Relaxed structures from a DFT study of O at the coincidence interface of Ir(111) with two sheets of graphene

They can include metastable forms and reference structures, such as a clean host or a free molecule. Learned potentials proposed many of the starting structures, and made any amorphous part.

A periodic cell (Ir108O), relaxed in r2SCAN+rVV10:
109
Lattice="11.4992 0 0 0 11.4992 0 0 0 11.4992" pbc="T T T"
Ir 3.835 0.004 0.003
Ir 7.663 0.003 0.001
Ir 5.753 1.919 0
Ir 9.58 1.918 0.003
Ir 0.002 3.839 0.002
Ir 7.664 3.84 0
Ir 1.917 5.755 0
Ir 9.579 5.756 0
Ir 0.001 7.666 0
Ir 3.838 7.666 0.001
Ir 9.54 9.542 -0.001
Ir 1.915 9.583 0.002
Ir 5.752 9.581 0
O 0.958 0.96 0.959
Ir 5.753 0.003 1.917
Ir 9.581 0.005 1.915
Ir 3.836 1.917 1.915
Ir 7.663 1.919 1.917
Ir 1.915 3.837 1.916
Ir 5.753 3.84 1.918
Ir 9.54 3.879 1.918
Ir 0 5.756 1.918
Ir 3.838 5.755 1.917
Ir 7.661 5.759 1.919
Ir 1.917 7.665 1.917
Ir 5.756 7.662 1.92
Ir 9.579 7.667 1.917
Ir 3.876 9.542 1.919
Ir 0.001 9.582 1.915
Ir 7.663 9.58 1.918
Ir 11.341 2.079 2.075
Ir 2.076 11.342 2.075
Ir 0.003 0.005 3.836
Ir 7.663 0.002 3.838
Ir 1.915 1.916 3.836
Ir 5.753 1.92 3.839
Ir 3.83 3.833 3.831
Ir 7.655 3.839 3.838
Ir 1.917 5.755 3.838
Ir 5.751 5.752 3.835
Ir 9.579 5.763 3.837
Ir 0 7.665 3.839
Ir 3.837 7.656 3.837
Ir 7.666 7.669 3.835
Ir 5.761 9.582 3.837
Ir 9.586 9.588 3.831
Ir 3.876 0.001 3.877
Ir 9.54 1.92 3.875
Ir 11.498 3.879 3.876
Ir 1.918 9.543 3.876
Ir 5.749 3.837 5.749
Ir 1.916 0.004 5.753
Ir 5.756 -0.001 5.757
Ir 9.578 0.002 5.753
Ir 0 1.919 5.753
Ir 3.838 1.919 5.753
Ir 7.66 1.922 5.757
Ir 1.917 3.84 5.753
Ir 9.579 3.84 5.761
Ir 3.835 5.752 5.751
Ir 7.665 5.753 5.751
Ir 11.497 5.759 5.757
Ir 1.92 7.661 5.757
Ir 5.751 7.668 5.751
Ir 9.581 7.669 5.75
Ir 0 9.58 5.753
Ir 3.836 9.582 5.762
Ir 7.667 9.584 5.75
Ir 0 0.003 7.663
Ir 3.838 0.002 7.663
Ir 7.659 0 7.659
Ir 1.916 1.92 7.664
Ir 5.756 1.922 7.661
Ir 9.579 1.919 7.664
Ir 0 3.84 7.663
Ir 3.838 3.839 7.655
Ir 7.666 3.838 7.667
Ir 1.92 5.759 7.66
Ir 5.75 5.753 7.665
Ir 9.582 5.752 7.667
Ir 3.835 7.669 7.667
Ir 7.666 7.667 7.665
Ir 11.496 7.663 7.661
Ir 1.917 9.58 7.663
Ir 5.75 9.584 7.667
Ir 9.579 9.582 7.655
Ir 9.54 0.002 9.54
Ir 3.874 1.92 9.541
Ir 1.918 3.879 9.541
Ir 0 9.543 9.541
Ir 1.914 0.004 9.581
Ir 5.753 0.002 9.578
Ir 0.003 1.918 9.58
Ir 7.664 1.919 9.578
Ir 5.762 3.84 9.58
Ir 9.586 3.833 9.585
Ir -0.001 5.756 9.578
Ir 3.836 5.764 9.579
Ir 7.666 5.752 9.582
Ir 1.917 7.666 9.579
Ir 5.751 7.669 9.581
Ir 9.58 7.657 9.579
Ir 3.832 9.588 9.586
Ir 7.654 9.582 9.58
Ir 2.075 2.079 11.343
Ir 11.34 11.343 11.341
Ir 3.876 3.879 11.498
Ir 5.757 5.758 11.497
Ir 7.66 7.662 11.497

A periodic cell (Ir107O), relaxed in r2SCAN+rVV10:
108
Lattice="11.4992 0 0 0 11.4992 0 0 0 11.4992" pbc="T T T"
O 8.327 10.838 0.659
Ir 1.91 0.007 1.907
Ir 5.728 0.02 1.906
Ir 9.614 0.122 1.948
Ir 0.006 1.933 1.912
Ir 3.829 1.923 1.912
Ir 7.646 1.938 1.907
Ir 1.905 3.84 1.917
Ir 5.743 3.836 1.912
Ir 9.577 3.841 1.912
Ir 3.825 5.761 1.916
Ir 7.659 5.755 1.907
Ir 11.492 5.762 1.906
Ir 1.902 7.673 1.905
Ir 5.733 7.659 1.911
Ir 9.576 7.674 1.91
Ir 3.825 9.588 1.912
Ir 7.545 9.55 1.948
Ir 11.49 9.59 1.91
Ir 3.823 0.006 3.832
Ir 7.649 0.017 3.817
Ir 11.494 0.006 3.827
Ir 1.913 1.923 3.834
Ir 5.739 1.926 3.828
Ir 9.577 1.932 3.84
Ir 3.825 3.84 3.824
Ir 7.66 3.843 3.833
Ir 11.493 3.845 3.828
Ir 1.908 5.757 3.826
Ir 5.742 5.752 3.834
Ir 9.572 5.762 3.827
Ir 3.82 7.67 3.828
Ir 7.659 7.672 3.827
Ir 11.489 7.676 3.824
Ir 1.904 9.594 3.826
Ir 5.733 9.587 3.839
Ir 9.575 9.59 3.825
Ir 5.737 0.007 5.748
Ir 9.572 0.007 5.743
Ir 0 1.923 5.747
Ir 3.824 1.927 5.747
Ir 7.659 1.927 5.749
Ir 1.91 3.841 5.744
Ir 5.739 3.842 5.747
Ir 9.583 3.84 5.738
Ir 3.823 5.755 5.745
Ir 11.491 5.757 5.742
Ir 1.908 7.673 5.742
Ir 5.742 7.665 5.747
Ir 9.571 7.673 5.737
Ir 3.825 9.582 5.738
Ir 7.658 9.592 5.744
Ir 11.492 9.594 5.737
Ir 1.929 0.003 5.762
Ir 7.663 5.737 5.762
Ir 3.838 0.004 7.672
Ir 7.657 0.008 7.681
Ir 11.497 0.005 7.656
Ir 1.913 1.926 7.657
Ir 5.747 1.918 7.668
Ir 9.578 1.923 7.662
Ir 3.832 3.833 7.665
Ir 7.662 3.828 7.672
Ir 11.489 3.84 7.659
Ir 1.911 5.755 7.657
Ir 5.739 5.752 7.657
Ir 9.582 5.761 7.659
Ir 3.826 7.676 7.66
Ir 7.66 7.668 7.656
Ir 11.495 7.67 7.654
Ir 1.905 9.583 7.659
Ir 5.743 9.587 7.662
Ir 9.578 9.587 7.659
Ir 1.914 0.007 9.572
Ir 5.774 0.002 9.607
Ir 9.571 0.019 9.561
Ir 3.833 1.918 9.58
Ir 7.663 1.891 9.607
Ir 11.493 1.926 9.573
Ir 1.913 3.842 9.572
Ir 5.747 3.832 9.58
Ir 9.577 3.836 9.577
Ir 0 5.752 9.576
Ir 3.824 5.752 9.573
Ir 7.658 5.75 9.572
Ir 1.913 7.666 9.576
Ir 5.739 7.671 9.573
Ir 9.577 7.659 9.567
Ir 0.005 9.587 9.567
Ir 3.828 9.587 9.576
Ir 7.646 9.595 9.561
Ir 9.615 9.548 11.378
Ir 3.848 0.009 11.491
Ir 11.482 0.018 11.481
Ir 1.915 1.927 11.493
Ir 5.775 1.89 11.497
Ir 9.572 1.939 11.481
Ir 3.839 3.827 11.496
Ir 7.657 3.817 11.491
Ir 11.497 3.843 11.493
Ir 1.928 5.737 11.497
Ir 5.738 5.751 11.492
Ir 9.572 5.755 11.492
Ir 3.823 7.668 11.493
Ir 7.647 7.682 11.481
Ir 11.493 7.672 11.493
Ir 1.91 9.592 11.492
Ir 5.728 9.595 11.48

A periodic cell (C64Ir78O), relaxed in r2SCAN+rVV10 with the first 45 atoms held:
143
Lattice="9.4881 2.3477 0 -6.7772 7.0431 0 0 0 21.2201" pbc="T T T"
C 3.05 2.923 15.639
C 5.421 3.511 15.639
C 4.066 3.901 15.63
C 3.727 5.27 15.639
C 1.017 0.967 15.684
C 3.389 1.554 15.655
C 5.76 2.142 15.655
C 0.678 2.336 15.676
C -0.678 2.728 15.681
C 8.132 2.728 15.684
C 1.695 3.314 15.655
C -1.017 4.097 15.677
C 7.792 4.097 15.676
C -2.373 4.488 15.678
C 6.437 4.489 15.655
C 1.356 4.683 15.658
C 0 5.075 15.678
C 2.372 5.661 15.655
C -2.712 5.858 15.677
C 6.098 5.858 15.658
C -4.067 6.249 15.681
C 4.743 6.248 15.655
C -0.339 6.445 15.677
C -1.695 6.837 15.678
C 2.033 7.031 15.676
C 0.677 7.423 15.681
C -4.405 7.619 15.676
C 4.404 7.618 15.676
C 3.049 8.009 15.684
C -2.033 8.207 15.658
C 0.338 8.793 15.676
C 2.71 9.379 15.696
Ir -1.356 2.334 19.129
Ir 1.353 2.339 19.13
Ir 4.063 2.337 19.133
Ir 6.775 2.333 19.13
Ir -2.71 4.682 19.129
Ir 0 4.686 19.129
Ir 2.712 4.686 19.133
Ir 5.422 4.681 19.133
Ir -4.069 7.033 19.129
Ir -1.358 7.031 19.129
Ir 1.357 7.033 19.129
Ir 4.069 7.032 19.13
Ir 2.71 9.379 19.128
Ir -0.001 1.554 0.082
Ir 2.708 1.556 0.075
Ir 5.42 1.555 0.076
Ir -1.357 3.902 0.075
Ir 1.355 3.904 0.076
Ir 4.065 3.904 0.077
Ir 6.777 3.902 0.076
Ir -5.424 6.252 0.074
Ir -2.714 6.251 0.081
Ir -0.002 6.253 0.075
Ir 2.71 6.253 0.082
Ir 5.421 6.252 0.075
Ir 1.354 8.599 0.075
Ir 1.356 0.778 2.274
Ir -2.712 3.122 2.273
Ir -0.002 3.124 2.276
Ir 2.709 3.122 2.273
Ir 5.421 3.121 2.276
Ir 8.129 3.124 2.278
Ir -4.065 5.466 2.274
Ir -1.355 5.468 2.276
Ir 1.352 5.468 2.275
Ir 4.064 5.466 2.277
Ir -2.709 7.818 2.277
Ir -0.001 7.816 2.273
Ir 2.705 7.816 2.275
Ir -1.356 2.334 4.505
Ir 1.35 2.336 4.505
Ir 4.065 2.337 4.499
Ir 6.776 2.338 4.499
Ir -2.713 4.69 4.504
Ir -0.001 4.686 4.496
Ir 2.713 4.688 4.505
Ir 5.42 4.686 4.498
Ir -4.08 7.043 4.481
Ir -1.361 7.035 4.505
Ir 1.357 7.032 4.505
Ir 4.078 7.039 4.481
Ir 2.708 9.367 4.482
Ir 0.001 1.566 6.704
Ir 2.71 1.555 6.696
Ir 5.418 1.555 6.699
Ir -1.353 3.905 6.688
Ir 1.352 3.907 6.689
Ir 4.064 3.905 6.698
Ir 6.777 3.904 6.698
Ir -2.706 6.244 6.702
Ir -0.003 6.247 6.689
Ir 2.701 6.249 6.701
Ir -5.423 6.25 6.686
Ir 5.419 6.252 6.695
Ir 1.355 8.6 6.696
Ir 1.346 0.776 8.857
Ir -2.756 3.097 8.868
Ir 0.01 3.053 8.918
Ir 2.755 3.096 8.87
Ir 5.42 3.124 8.874
Ir 8.143 3.133 8.863
Ir -4.064 5.473 8.859
Ir -1.427 5.496 8.917
Ir 1.411 5.515 8.916
Ir 4.049 5.478 8.866
Ir -2.714 7.801 8.866
Ir 2.707 7.809 8.857
Ir -0.004 7.87 8.867
O -0.001 4.696 10.09
C 5.474 3.496 12.348
C -0.287 1.344 12.426
C -1.642 1.734 12.409
C 2.085 1.931 12.407
C 4.457 2.518 12.353
C 3.101 2.909 12.381
C -1.98 3.105 12.427
C 6.831 3.104 12.371
C -3.337 3.497 12.383
C 2.761 4.279 12.405
C -3.675 4.867 12.39
C 5.135 4.866 12.354
C -5.031 5.258 12.382
C 3.779 5.258 12.369
C -2.658 5.844 12.416
C -5.37 6.627 12.395
C 3.441 6.627 12.387
C -6.725 7.018 12.405
C 2.085 7.017 12.413
C -2.998 7.214 12.384
C -4.354 7.606 12.388
C -0.625 7.799 12.392
C -1.981 8.191 12.371
C 1.747 8.387 12.401
C 0.392 8.778 12.385
C 0.729 2.323 12.453
C 0.392 3.69 12.506
C -0.966 4.082 12.498
C 1.409 4.669 12.478
C -1.304 5.452 12.47
C 1.069 6.039 12.458
C -0.286 6.43 12.452

A periodic cell (C64Ir78O), relaxed in r2SCAN+rVV10 with the first 45 atoms held:
143
Lattice="9.4881 2.3477 0 -6.7772 7.0431 0 0 0 21.2201" pbc="T T T"
C 3.05 2.923 15.639
C 5.421 3.511 15.639
C 4.066 3.901 15.63
C 3.727 5.27 15.639
C 1.017 0.967 15.684
C 3.389 1.554 15.655
C 5.76 2.142 15.655
C 0.678 2.336 15.676
C -0.678 2.728 15.681
C 8.132 2.728 15.684
C 1.695 3.314 15.655
C -1.017 4.097 15.677
C 7.792 4.097 15.676
C -2.373 4.488 15.678
C 6.437 4.489 15.655
C 1.356 4.683 15.658
C 0 5.075 15.678
C 2.372 5.661 15.655
C -2.712 5.858 15.677
C 6.098 5.858 15.658
C -4.067 6.249 15.681
C 4.743 6.248 15.655
C -0.339 6.445 15.677
C -1.695 6.837 15.678
C 2.033 7.031 15.676
C 0.677 7.423 15.681
C -4.405 7.619 15.676
C 4.404 7.618 15.676
C 3.049 8.009 15.684
C -2.033 8.207 15.658
C 0.338 8.793 15.676
C 2.71 9.379 15.696
Ir -1.356 2.334 19.129
Ir 1.353 2.339 19.13
Ir 4.063 2.337 19.133
Ir 6.775 2.333 19.13
Ir -2.71 4.682 19.129
Ir 0 4.686 19.129
Ir 2.712 4.686 19.133
Ir 5.422 4.681 19.133
Ir -4.069 7.033 19.129
Ir -1.358 7.031 19.129
Ir 1.357 7.033 19.129
Ir 4.069 7.032 19.13
Ir 2.71 9.379 19.128
Ir 0.001 1.554 0.077
Ir 2.71 1.555 0.077
Ir 5.422 1.554 0.076
Ir -1.356 3.903 0.075
Ir 1.355 3.904 0.082
Ir 4.066 3.902 0.076
Ir 6.777 3.901 0.076
Ir -2.712 6.25 0.076
Ir -5.422 6.25 0.076
Ir 0 6.251 0.075
Ir 2.711 6.252 0.075
Ir 5.42 6.25 0.082
Ir 1.356 8.597 0.083
Ir 1.356 0.772 2.274
Ir -2.708 3.119 2.276
Ir -0.001 3.118 2.276
Ir 2.711 3.116 2.277
Ir 5.423 3.12 2.273
Ir 8.133 3.122 2.277
Ir -4.062 5.468 2.278
Ir -1.354 5.466 2.273
Ir 1.352 5.466 2.274
Ir 4.07 5.464 2.274
Ir -2.71 7.814 2.277
Ir -0.002 7.817 2.278
Ir 2.713 7.819 2.275
Ir -1.353 2.335 4.497
Ir 1.36 2.338 4.506
Ir 4.068 2.335 4.499
Ir 6.78 2.331 4.506
Ir -2.713 4.684 4.506
Ir 0.005 4.681 4.506
Ir 2.725 4.688 4.482
Ir 5.423 4.687 4.504
Ir -4.065 7.03 4.5
Ir -1.354 7.031 4.5
Ir 1.355 7.016 4.482
Ir 4.056 7.039 4.482
Ir 2.709 9.376 4.507
Ir 0 1.555 6.69
Ir 2.713 1.554 6.698
Ir 5.425 1.553 6.698
Ir -1.354 3.895 6.692
Ir 1.349 3.897 6.704
Ir 4.068 3.901 6.695
Ir 6.783 3.901 6.689
Ir -5.42 6.245 6.696
Ir -2.71 6.246 6.699
Ir 0.003 6.247 6.698
Ir 2.713 6.246 6.686
Ir 5.431 6.239 6.704
Ir 1.359 8.604 6.704
Ir 1.404 0.743 8.867
Ir 8.145 3.043 8.916
Ir -2.78 3.143 8.92
Ir 2.702 3.124 8.867
Ir 5.381 3.092 8.869
Ir 0.068 3.164 8.922
Ir -4.066 5.449 8.866
Ir -1.356 5.515 8.87
Ir 1.358 5.458 8.861
Ir 4.073 5.471 8.861
Ir -2.709 7.812 8.875
Ir 0.012 7.823 8.866
Ir 2.704 7.814 8.858
O -1.344 2.337 10.084
C 0.008 0.046 12.449
C 2.379 0.633 12.385
C 4.753 1.219 12.355
C 7.126 1.806 12.415
C 2.04 2.001 12.391
C 4.414 2.589 12.355
C 3.057 2.979 12.353
C -3.379 3.566 12.435
C 5.431 3.567 12.395
C 0.346 3.761 12.427
C 2.719 4.349 12.353
C 1.363 4.739 12.372
C -3.719 4.937 12.392
C 5.092 4.936 12.395
C -5.075 5.328 12.383
C 3.737 5.328 12.356
C -1.347 5.522 12.385
C -2.703 5.915 12.38
C 1.025 6.11 12.366
C -0.33 6.501 12.367
C -5.414 6.698 12.404
C 3.398 6.698 12.371
C 2.042 7.089 12.378
C -3.042 7.284 12.359
C -0.668 7.871 12.367
C 1.703 8.458 12.42
C -0.331 1.413 12.503
C -1.687 1.805 12.53
C 0.685 2.391 12.451
C -2.026 3.176 12.504
C 6.787 3.176 12.457
C -1.01 4.152 12.451

A periodic cell (C64Ir78O), relaxed in r2SCAN+rVV10 with the first 45 atoms held:
143
Lattice="9.4881 2.3477 0 -6.7772 7.0431 0 0 0 21.2201" pbc="T T T"
C 3.05 2.923 15.639
C 5.421 3.511 15.639
C 4.066 3.901 15.63
C 3.727 5.27 15.639
C 1.017 0.967 15.684
C 3.389 1.554 15.655
C 5.76 2.142 15.655
C 0.678 2.336 15.676
C -0.678 2.728 15.681
C 8.132 2.728 15.684
C 1.695 3.314 15.655
C -1.017 4.097 15.677
C 7.792 4.097 15.676
C -2.373 4.488 15.678
C 6.437 4.489 15.655
C 1.356 4.683 15.658
C 0 5.075 15.678
C 2.372 5.661 15.655
C -2.712 5.858 15.677
C 6.098 5.858 15.658
C -4.067 6.249 15.681
C 4.743 6.248 15.655
C -0.339 6.445 15.677
C -1.695 6.837 15.678
C 2.033 7.031 15.676
C 0.677 7.423 15.681
C -4.405 7.619 15.676
C 4.404 7.618 15.676
C 3.049 8.009 15.684
C -2.033 8.207 15.658
C 0.338 8.793 15.676
C 2.71 9.379 15.696
Ir -1.356 2.334 19.129
Ir 1.353 2.339 19.13
Ir 4.063 2.337 19.133
Ir 6.775 2.333 19.13
Ir -2.71 4.682 19.129
Ir 0 4.686 19.129
Ir 2.712 4.686 19.133
Ir 5.422 4.681 19.133
Ir -4.069 7.033 19.129
Ir -1.358 7.031 19.129
Ir 1.357 7.033 19.129
Ir 4.069 7.032 19.13
Ir 2.71 9.379 19.128
Ir -0.002 1.555 0.077
Ir 2.71 1.556 0.082
Ir 5.42 1.554 0.076
Ir -1.357 3.902 0.076
Ir 1.354 3.903 0.076
Ir 4.065 3.903 0.076
Ir 6.775 3.901 0.083
Ir -5.422 6.251 0.077
Ir -2.712 6.25 0.076
Ir -0.001 6.25 0.076
Ir 2.711 6.25 0.083
Ir 5.421 6.25 0.076
Ir 1.354 8.597 0.077
Ir 1.353 0.77 2.277
Ir -2.708 3.12 2.278
Ir -0.001 3.119 2.274
Ir 2.706 3.118 2.275
Ir 5.425 3.116 2.275
Ir 8.135 3.119 2.278
Ir -4.067 5.468 2.274
Ir -1.356 5.467 2.276
Ir 1.352 5.47 2.278
Ir 4.067 5.472 2.274
Ir -2.712 7.811 2.278
Ir 0 7.815 2.274
Ir 2.71 7.817 2.277
Ir -1.36 2.337 4.506
Ir 1.358 2.334 4.507
Ir 4.079 2.341 4.483
Ir 6.777 2.339 4.506
Ir -2.711 4.682 4.5
Ir 0 4.683 4.5
Ir 2.709 4.669 4.483
Ir 5.41 4.692 4.482
Ir -4.063 7.033 4.506
Ir -1.356 7.031 4.5
Ir 1.356 7.027 4.507
Ir 4.063 7.029 4.507
Ir 2.711 9.378 4.499
Ir -0.001 1.548 6.692
Ir 2.702 1.55 6.705
Ir 5.421 1.554 6.697
Ir -1.357 3.899 6.699
Ir 1.357 3.9 6.697
Ir 4.066 3.899 6.685
Ir 6.784 3.893 6.706
Ir -2.712 6.249 6.699
Ir 0.001 6.247 6.699
Ir 5.421 6.246 6.696
Ir -5.424 6.25 6.692
Ir 2.713 6.258 6.707
Ir 1.359 8.597 6.691
Ir 1.418 0.816 8.922
Ir -2.712 3.106 8.867
Ir 2.714 3.109 8.862
Ir 5.426 3.125 8.862
Ir 8.06 3.148 8.921
Ir 0 3.169 8.868
Ir -4.022 5.44 8.869
Ir -1.356 5.465 8.876
Ir 1.365 5.474 8.868
Ir 4.057 5.467 8.862
Ir 2.719 7.737 8.922
Ir -2.723 7.82 8.867
Ir -0.046 7.788 8.87
O 2.71 9.38 10.085
C 4.438 2.556 12.345
C 3.081 2.947 12.349
C 5.455 3.534 12.35
C 2.743 4.317 12.345
C 5.116 4.904 12.344
C 3.759 5.297 12.348
C -1.323 5.491 12.346
C 2.403 0.599 12.431
C 4.776 1.187 12.354
C -1.661 1.773 12.434
C 7.15 1.773 12.431
C 2.065 1.969 12.407
C 0.709 2.359 12.429
C -2 3.142 12.375
C 6.811 3.143 12.409
C -3.357 3.534 12.353
C 0.371 3.729 12.372
C -0.985 4.12 12.365
C 1.388 4.708 12.354
C -3.696 4.905 12.37
C -5.052 5.297 12.427
C -2.679 5.883 12.364
C 1.05 6.079 12.376
C -0.306 6.469 12.366
C 3.421 6.666 12.407
C 2.065 7.058 12.434
C -3.019 7.252 12.373
C -0.644 7.839 12.372
C 0.032 0.013 12.544
C -0.307 1.383 12.498
C -5.389 6.665 12.496
C 1.727 8.425 12.5

A periodic cell (C64Ir78O), relaxed in r2SCAN+rVV10 with the first 45 atoms held:
143
Lattice="9.4881 2.3477 0 -6.7772 7.0431 0 0 0 21.2201" pbc="T T T"
C 3.05 2.923 15.639
C 5.421 3.511 15.639
C 4.066 3.901 15.63
C 3.727 5.27 15.639
C 1.017 0.967 15.684
C 3.389 1.554 15.655
C 5.76 2.142 15.655
C 0.678 2.336 15.676
C -0.678 2.728 15.681
C 8.132 2.728 15.684
C 1.695 3.314 15.655
C -1.017 4.097 15.677
C 7.792 4.097 15.676
C -2.373 4.488 15.678
C 6.437 4.489 15.655
C 1.356 4.683 15.658
C 0 5.075 15.678
C 2.372 5.661 15.655
C -2.712 5.858 15.677
C 6.098 5.858 15.658
C -4.067 6.249 15.681
C 4.743 6.248 15.655
C -0.339 6.445 15.677
C -1.695 6.837 15.678
C 2.033 7.031 15.676
C 0.677 7.423 15.681
C -4.405 7.619 15.676
C 4.404 7.618 15.676
C 3.049 8.009 15.684
C -2.033 8.207 15.658
C 0.338 8.793 15.676
C 2.71 9.379 15.696
Ir -1.356 2.334 19.129
Ir 1.353 2.339 19.13
Ir 4.063 2.337 19.133
Ir 6.775 2.333 19.13
Ir -2.71 4.682 19.129
Ir 0 4.686 19.129
Ir 2.712 4.686 19.133
Ir 5.422 4.681 19.133
Ir -4.069 7.033 19.129
Ir -1.358 7.031 19.129
Ir 1.357 7.033 19.129
Ir 4.069 7.032 19.13
Ir 2.71 9.379 19.128
Ir -0.003 1.554 0.076
Ir 2.709 1.555 0.076
Ir 5.42 1.555 0.076
Ir -1.359 3.902 0.081
Ir 1.352 3.904 0.076
Ir 4.065 3.904 0.083
Ir 6.776 3.902 0.076
Ir -5.424 6.25 0.082
Ir -2.713 6.25 0.074
Ir -0.002 6.251 0.076
Ir 2.709 6.252 0.076
Ir 5.42 6.251 0.074
Ir 1.354 8.598 0.077
Ir 1.353 0.775 2.276
Ir -2.71 3.117 2.274
Ir 0 3.12 2.276
Ir 2.706 3.119 2.276
Ir 5.418 3.117 2.277
Ir 8.131 3.121 2.274
Ir -4.067 5.472 2.273
Ir -1.355 5.469 2.277
Ir 1.353 5.467 2.273
Ir 4.06 5.467 2.274
Ir -2.714 7.816 2.273
Ir -0.002 7.815 2.277
Ir 2.706 7.819 2.278
Ir -1.359 2.341 4.504
Ir 1.353 2.337 4.497
Ir 4.066 2.339 4.505
Ir 6.774 2.337 4.499
Ir -2.726 4.694 4.481
Ir -0.007 4.686 4.505
Ir 2.711 4.683 4.505
Ir 5.432 4.69 4.482
Ir -4.073 7.03 4.506
Ir -1.359 7.031 4.499
Ir 1.353 7.032 4.499
Ir 4.062 7.018 4.482
Ir 2.709 9.375 4.506
Ir 0 1.556 6.688
Ir 2.704 1.557 6.691
Ir 5.417 1.556 6.697
Ir -1.353 3.895 6.702
Ir 1.351 3.897 6.689
Ir 4.053 3.899 6.703
Ir 6.772 3.904 6.694
Ir -2.715 6.248 6.697
Ir -0.005 6.248 6.698
Ir 2.709 6.248 6.695
Ir 5.418 6.248 6.685
Ir -5.423 6.259 6.705
Ir 1.353 8.597 6.697
Ir 1.359 0.693 8.92
Ir -2.711 3.126 8.86
Ir -0.078 3.149 8.915
Ir 5.405 3.129 8.866
Ir 8.084 3.095 8.865
Ir 2.769 3.167 8.921
Ir -4.08 5.467 8.86
Ir -1.361 5.454 8.867
Ir 1.348 5.519 8.867
Ir 4.062 5.459 8.86
Ir -2.671 7.79 8.869
Ir -0.006 7.817 8.873
Ir 2.714 7.823 8.864
O 1.349 2.339 10.08
C 5.233 4.855 12.349
C -1.543 1.725 12.413
C 4.554 2.507 12.388
C 3.199 2.897 12.447
C -1.883 3.094 12.392
C 6.929 3.094 12.372
C -3.238 3.485 12.352
C 5.572 3.485 12.355
C -0.866 4.071 12.412
C 2.861 4.267 12.408
C 1.505 4.657 12.416
C -3.578 4.856 12.357
C -4.933 5.248 12.374
C 3.877 5.246 12.356
C -1.205 5.442 12.364
C -2.561 5.834 12.364
C 1.167 6.028 12.368
C -0.188 6.42 12.362
C -5.271 6.617 12.429
C 3.539 6.617 12.36
C -6.627 7.008 12.44
C 2.184 7.008 12.366
C -2.9 7.204 12.39
C -0.527 7.79 12.354
C -1.883 8.181 12.377
C 1.846 8.377 12.387
C 0.49 8.768 12.371
C -0.188 1.334 12.478
C 2.185 1.92 12.516
C 0.827 2.312 12.532
C 0.488 3.68 12.472
C -4.255 7.596 12.455
